Relaxed structures: amorphous Fe61B34W5

A learned potential made each cell by melting and quenching, and DFT then relaxed it at 0 K.

A cell of the glass, with its volume free (34 B, 61 Fe and 5 W atoms), relaxed in r2SCAN:
100
Lattice="9.914 0 0 0 9.914 0 0 0 9.914" pbc="T T T"
Fe 1.012 1.62 0.107
B 1.94 9.484 0.12
B 4.572 2.622 0.235
Fe 7.876 8.74 0.427
Fe 3.619 0.909 0.532
Fe 6.205 1.268 0.583
Fe 4.667 4.563 0.605
B 9.878 9.786 0.59
Fe 9.369 3.565 0.712
B 5.272 9.233 0.69
Fe 8.177 6.236 0.974
Fe 0.691 7.934 1.049
Fe 2.355 3.351 1.085
Fe 0.729 5.531 1.058
Fe 3.367 8.284 1.071
B 6.253 5.615 1.19
Fe 8.673 1.357 1.535
Fe 3.111 5.952 1.687
Fe 7.142 3.762 1.756
Fe 1.593 0.146 2.098
B 0.636 2.328 2.089
Fe 5.534 7.447 2.11
Fe 4.832 2.509 2.296
B 9.026 4.81 2.321
Fe 6.686 9.618 2.342
B 7.659 7.707 2.381
Fe 9.167 9.17 2.518
B 6.96 1.804 2.637
B 3.47 4.133 2.606
Fe 4.199 0.065 2.696
B 1.559 6.604 2.789
Fe 9.417 6.752 3.098
Fe 2.408 2.126 3.179
Fe 5.397 5.004 3.158
B 1.049 8.282 3.201
B 0.156 1.069 3.335
Fe 1.098 4.419 3.268
Fe 8.841 2.854 3.364
Fe 3.118 7.951 3.393
B 5.903 0.967 3.795
B 7.825 8.463 3.949
B 4.793 6.837 4.009
B 4.048 3.442 4.082
Fe 6.893 6.648 4.138
Fe 6.301 2.965 4.201
Fe 3.163 5.474 4.238
Fe 7.962 0.689 4.307
Fe 8.367 4.873 4.266
Fe 5.576 8.832 4.436
Fe 1.869 0.07 4.469
Fe 4.173 1.392 4.732
Fe 9.713 8.908 4.824
Fe 1.293 6.923 4.862
B 8.95 6.787 5.103
B 3.623 9.219 5.107
Fe 0.293 1.806 5.233
B 6.577 4.742 5.294
B 3.683 7.35 5.305
W 2.411 3.132 5.706
Fe 0.16 4.62 5.941
Fe 7.852 3.022 5.98
Fe 4.819 3.891 6.013
Fe 6.184 1.039 6.079
Fe 5.391 6.368 6.125
W 7.43 8.332 6.153
B 0.853 9.796 6.406
Fe 7.924 5.684 6.572
Fe 2.806 0.628 6.745
B 4.337 2.069 6.697
Fe 2.405 8.235 6.678
Fe 8.792 0.432 6.772
W 2.649 5.624 6.769
Fe 4.887 8.764 6.752
W 9.896 7.491 7.018
B 6.449 4.457 7.14
B 7.486 1.679 7.548
Fe 0.835 1.853 7.567
B 1.327 4.02 7.609
B 4.71 0.807 7.797
B 3.925 7.14 7.93
Fe 8.852 3.267 8.152
Fe 4.862 5.251 8.23
B 8.489 8.821 8.233
Fe 5.914 2.66 8.283
W 3.181 2.841 8.42
Fe 6.533 9.738 8.352
Fe 7.573 6.972 8.457
Fe 0.643 9.446 8.505
Fe 9.822 5.455 8.631
B 2.389 0.74 8.749
Fe 3.817 9.025 8.814
Fe 1.821 7.347 8.985
Fe 8.6 0.959 9.142
B 1.001 3.525 9.22
Fe 2.424 5.086 9.217
Fe 7.136 4.734 9.261
B 9.46 7.542 9.264
Fe 5.583 7.275 9.63
B 3.715 6.567 9.655
B 7.611 2.73 9.833

A cell of the glass, with its volume free (34 B, 61 Fe and 5 W atoms), relaxed in r2SCAN:
100
Lattice="9.9077 0 0 0 9.9077 0 0 0 9.9077" pbc="T T T"
B 2.822 5.317 0.028
B 0.943 9.37 0.059
Fe 8.781 9.84 0.065
B 8.733 2.017 0.206
Fe 4.647 8.451 0.228
B 9.519 5.36 0.305
Fe 2.347 7.552 0.433
Fe 9.813 7.56 0.448
Fe 7.297 5.061 0.523
Fe 6.649 2.449 0.742
Fe 7.337 7.504 0.747
Fe 0.781 1.581 1.096
Fe 6.666 9.837 1.302
Fe 2.548 0.06 1.482
B 3.038 4.085 1.456
Fe 9.14 3.701 1.582
B 3.581 5.752 1.7
B 8.905 6.156 1.728
B 0.231 9.49 1.664
Fe 5.236 4.328 1.849
Fe 3.789 2.146 1.933
W 1.323 5.514 1.855
Fe 5.195 7.021 1.94
B 3.402 8.277 2.143
Fe 8.473 1.248 2.187
B 1.585 3.284 2.215
B 7.079 3.757 2.349
Fe 8.729 8.218 2.617
B 6.66 8.228 2.684
Fe 4.882 9.514 2.717
Fe 1.286 7.956 2.789
Fe 7.226 5.944 2.922
B 0.194 2.375 3.024
Fe 6.21 1.872 3.278
B 0.58 4.026 3.531
B 5.009 5.685 3.468
Fe 0.355 0.367 3.625
Fe 3.391 4.298 3.56
Fe 3.304 6.888 3.559
Fe 9.597 6.068 3.705
B 4.074 1.236 3.781
Fe 8.319 3.461 3.842
Fe 2.161 2.153 4.062
Fe 2.704 9.482 4.095
B 8.397 1.394 4.225
Fe 7.428 9.423 4.299
Fe 5.862 7.359 4.443
Fe 6.158 4.337 4.472
B 8.043 7.151 4.706
Fe 1.713 5.282 4.923
B 8.067 5.324 4.883
Fe 5.219 0.08 5.03
Fe 9.833 8.402 4.962
B 9.661 4.507 5.136
B 4.048 8.113 5.122
Fe 0.02 2.473 5.172
Fe 4.57 2.742 5.154
B 3.412 1.106 5.511
Fe 6.972 2.008 5.627
Fe 4.27 5.746 5.569
Fe 2.042 7.604 5.592
B 3.055 3.943 5.901
Fe 8.946 0.496 6.122
Fe 1.383 0.681 6.166
Fe 9.545 6.304 6.191
Fe 6.765 5.987 6.376
Fe 8.091 4.013 6.551
Fe 7.913 8.068 6.643
Fe 3.258 9.327 6.618
B 6.953 0.041 6.661
Fe 5.454 8.225 6.699
W 0.955 3.972 7.046
B 1.59 6.316 7.034
B 9.259 2.403 7.114
Fe 5.468 3.875 7.149
Fe 5.143 0.97 7.176
B 4.954 6.09 7.476
W 3.032 2.32 7.563
Fe 3.228 4.962 7.815
W 0.555 8.396 7.869
B 8.435 9.639 7.929
Fe 3.316 7.342 8.05
W 7.475 1.743 8.221
B 7.106 4.794 8.255
B 4.492 9.244 8.269
Fe 8.7 6.101 8.402
Fe 0.557 1.331 8.519
B 5.387 2.413 8.617
Fe 6.456 6.93 8.569
Fe 6.512 9.259 8.738
B 8.321 8.101 8.784
Fe 1.114 5.848 8.916
Fe 2.608 9.765 8.874
Fe 9.093 3.699 8.956
B 6.021 3.886 9.251
Fe 4.031 3.438 9.683
Fe 4.782 5.851 9.698
Fe 4.618 0.947 9.787
B 2.608 1.758 9.785
Fe 1.552 3.594 9.784

A cell of the glass, with its volume free (34 B, 61 Fe and 5 W atoms), relaxed in r2SCAN:
100
Lattice="9.9064 0 0 0 9.9064 0 0 0 9.9064" pbc="T T T"
Fe 7.816 5.877 0.29
W 3.46 7.399 0.369
B 4.621 1.712 0.463
Fe 0.26 5.1 0.621
B 9.736 2.905 0.842
B 9.363 9.714 0.77
Fe 1.192 1.164 0.946
Fe 9.225 7.665 0.906
B 7.047 7.532 1.081
Fe 2.579 5.049 1.244
Fe 5.67 5.667 1.258
B 1.772 8.705 1.341
Fe 3.474 0.101 1.484
Fe 8.286 1.469 1.548
Fe 3.152 2.546 1.666
Fe 5.822 3.094 1.678
B 1.299 3.404 1.655
Fe 8.065 4.007 1.846
Fe 5.863 0.701 1.92
Fe 1.215 6.888 2.196
Fe 5.377 8.204 2.196
B 3.823 6.488 2.309
Fe 7.782 9.008 2.357
Fe 0.281 9.493 2.691
Fe 4.204 4.385 2.757
Fe 7.597 6.489 2.881
Fe 0.228 2.139 2.98
Fe 0.317 4.699 2.977
B 6.394 4.619 3.143
B 9.384 7.615 3.059
Fe 2.947 8.333 3.145
B 4.441 9.808 3.38
B 8.416 0.767 3.63
Fe 4.64 2.021 3.667
Fe 7.164 2.626 3.735
Fe 2.381 0.878 3.755
Fe 5.255 6.293 3.796
Fe 2.227 3.371 4.112
B 7.884 4.71 4.134
B 6.516 7.907 4.099
W 2.602 5.915 4.151
Fe 6.396 0.121 4.414
Fe 9.385 6.209 4.572
Fe 0.923 8.201 4.623
Fe 8.372 8.598 4.609
Fe 9.412 3.338 4.861
Fe 5.042 4.117 4.937
B 4.306 0.543 5.04
Fe 4.641 8.286 4.97
Fe 0.066 0.529 5.078
B 0.923 4.841 5.142
B 8.022 1.53 5.249
B 2.773 7.692 5.492
B 1.402 1.913 5.581
Fe 6.934 6.296 5.611
Fe 3.457 2.287 5.936
B 6.547 8.391 6.006
Fe 2.523 9.719 5.995
Fe 5.923 1.869 6.089
B 3.03 4.502 6.106
Fe 7.354 3.709 6.228
Fe 4.173 6.225 6.215
B 9.311 7.626 6.186
Fe 9.101 5.148 6.681
W 1.316 6.519 6.652
Fe 1.273 3.718 6.813
Fe 4.992 9.731 6.833
Fe 9.501 2.08 6.879
W 8.055 9.857 6.873
B 5.678 7.304 7.215
Fe 4.867 4.229 7.254
Fe 0.598 9.084 7.309
Fe 3.322 7.979 7.68
Fe 1.836 1.514 7.763
B 7.552 1.956 7.814
B 3.077 3.364 7.751
B 6.472 8.735 7.946
B 3.362 0.198 7.987
B 6.385 0.636 8.149
Fe 6.731 5.469 8.078
Fe 8.381 7.488 8.066
Fe 4.569 1.948 8.229
B 6.458 3.32 8.211
B 4.624 6.204 8.312
B 0.694 4.956 8.382
Fe 2.766 5.332 8.42
B 9.159 5.799 8.739
W 8.671 3.615 8.888
Fe 9.396 1.106 9.087
B 9.509 8.908 9.104
Fe 1.112 7.105 9.279
Fe 1.944 9.382 9.281
Fe 1.645 3.214 9.421
Fe 5.857 7.429 9.35
Fe 4.863 9.665 9.433
B 3.065 1.257 9.61
Fe 6.585 1.919 9.729
Fe 4.445 3.907 9.697
Fe 7.384 9.344 9.827
B 6.697 4.142 9.886

A cell of the glass, with its volume free (34 B, 61 Fe and 5 W atoms), relaxed in r2SCAN:
100
Lattice="9.9212 0 0 0 9.9212 0 0 0 9.9212" pbc="T T T"
Fe 2.288 9.594 0.006
Fe 9.444 4.359 0.136
B 5.091 4.57 0.132
Fe 8.014 6.963 0.17
Fe 0.169 1.743 0.353
Fe 7.293 1.63 0.488
B 3.747 3.1 0.528
Fe 6.309 8.85 0.731
W 4.534 0.941 0.819
Fe 1.737 3.754 0.796
B 4.117 8.601 0.78
Fe 9.079 9.374 0.942
B 2.337 1.731 1
B 1.017 8.486 1.24
Fe 0.349 6.539 1.349
Fe 5.582 3.158 1.592
Fe 3.687 5.14 1.55
B 8.389 5.492 1.724
Fe 6.248 5.505 1.848
B 8.758 1.316 1.954
Fe 8.128 3.383 2.005
B 0.085 4.467 2.015
Fe 2.715 7.727 2.064
Fe 1.786 0.234 2.387
Fe 6.848 0.426 2.564
Fe 0.487 2.479 2.658
Fe 3.269 2.576 2.706
Fe 7.797 7.559 2.675
Fe 4.431 9.399 2.926
B 5.063 1.499 3.044
B 8.973 9.817 2.989
Fe 1.875 4.483 3.229
B 3.199 6.131 3.267
Fe 0.205 8.151 3.282
Fe 5.027 7.08 3.357
Fe 9.523 5.655 3.544
B 1.552 6.559 3.511
Fe 6.533 3.038 3.725
Fe 4.607 4.651 3.873
Fe 8.4 1.628 3.953
B 8.792 3.68 4.024
B 6.142 8.928 3.972
Fe 7.164 5.302 4.131
B 1.654 2.425 4.299
Fe 2.352 8.437 4.349
Fe 0.585 0.491 4.472
B 4.696 2.422 4.508
Fe 3.254 0.873 4.561
B 6.73 7.468 4.612
Fe 8.095 9.148 4.671
Fe 6.169 0.943 5.091
B 9.811 2.465 5.085
B 0.867 6.803 5.113
Fe 2.825 5.996 5.237
Fe 3.119 3.382 5.293
Fe 0.524 4.519 5.361
Fe 4.454 8.546 5.493
W 8.589 6.776 5.668
Fe 5.515 6.27 5.813
Fe 7.993 3.312 5.863
Fe 5.564 3.598 6.028
Fe 1.44 1.771 6.309
B 2.363 7.746 6.273
B 7.106 5.078 6.35
W 0.348 8.676 6.379
W 8.555 0.881 6.524
Fe 6.62 8.672 6.521
B 3.856 4.902 6.556
Fe 4.522 1.395 6.751
Fe 2.759 9.789 6.823
B 9.792 2.96 6.879
B 6.672 2.11 7.061
Fe 1.862 4.013 7.218
B 3.901 3.366 7.376
Fe 1.198 6.311 7.398
Fe 3.573 6.747 7.503
Fe 9.045 4.854 7.619
B 5.397 7.322 7.64
B 6.996 3.892 7.668
B 9.213 7.039 7.849
Fe 7.236 6.454 7.896
Fe 5.348 5.092 7.982
B 2.123 8.272 8.033
Fe 0.563 0.403 8.316
Fe 8.276 8.795 8.3
Fe 6.464 0.508 8.44
Fe 8.363 2.61 8.46
Fe 4.318 8.985 8.547
B 0.589 3.052 8.599
W 2.732 1.957 8.711
B 6.395 8.216 8.711
Fe 5.43 2.744 8.831
B 1.148 4.795 8.921
B 8.568 0.684 9.031
Fe 3.272 4.663 9.026
B 0.037 6.102 9.172
Fe 0.461 8.05 9.212
Fe 2.644 7.04 9.736
Fe 7.131 4.516 9.753
Fe 5.132 6.753 9.814
